Relaxed surfaces of Si6Al3Li (Pmma)

Miller indices refer to the conventional cell with roughly a = 3.9 Å, b = 3.9 Å, c = 24.3 Å. A slab's termination, or an adsorbate's site, needn't be the most stable one. Unless it was free, the lattice is the bulk crystal's, which may come from another functional.

A (001) slab (12 Al, 4 Li and 24 Si atoms), relaxed in PBEsol with the first 22 atoms held:
40
Lattice="3.9133 0 0 0 7.7378 0 0 0 36.3788" pbc="T T F"
Si 2.935 0 11.378
Si 2.935 3.869 11.378
Si 2.935 1.934 12.73
Si 2.935 5.803 12.73
Si 0.978 1.934 14.065
Si 0.978 5.803 14.065
Si 0.978 0 15.418
Si 0.978 3.869 15.418
Si 2.935 0 16.754
Si 2.935 3.869 16.754
Si 2.935 1.934 18.107
Si 2.935 5.803 18.107
Si 0.978 1.934 19.443
Si 0.978 5.803 19.443
Si 0.978 0 20.794
Si 0.978 3.869 20.794
Si 2.935 0 22.127
Si 2.935 3.869 22.127
Si 2.935 1.934 23.487
Si 2.935 5.803 23.487
Al 0.978 1.934 25.089
Al 0.978 5.803 25.089
Li 0.978 3.398 6.019
Li 0.978 0.024 6.929
Al 2.935 1.955 7.099
Al 2.935 4.464 7.898
Si 0.978 5.75 8.616
Si 0.978 2.006 8.655
Si 0.978 0.005 9.995
Si 0.978 3.862 10.086
Li 2.935 0 25.15
Li 2.935 3.869 25.15
Al 0.978 0 27.143
Al 0.978 3.869 27.143
Al 2.935 1.934 27.251
Al 2.935 5.803 27.251
Al 2.935 0 29.306
Al 0.978 1.934 29.343
Al 2.935 3.869 29.305
Al 0.978 5.803 29.344
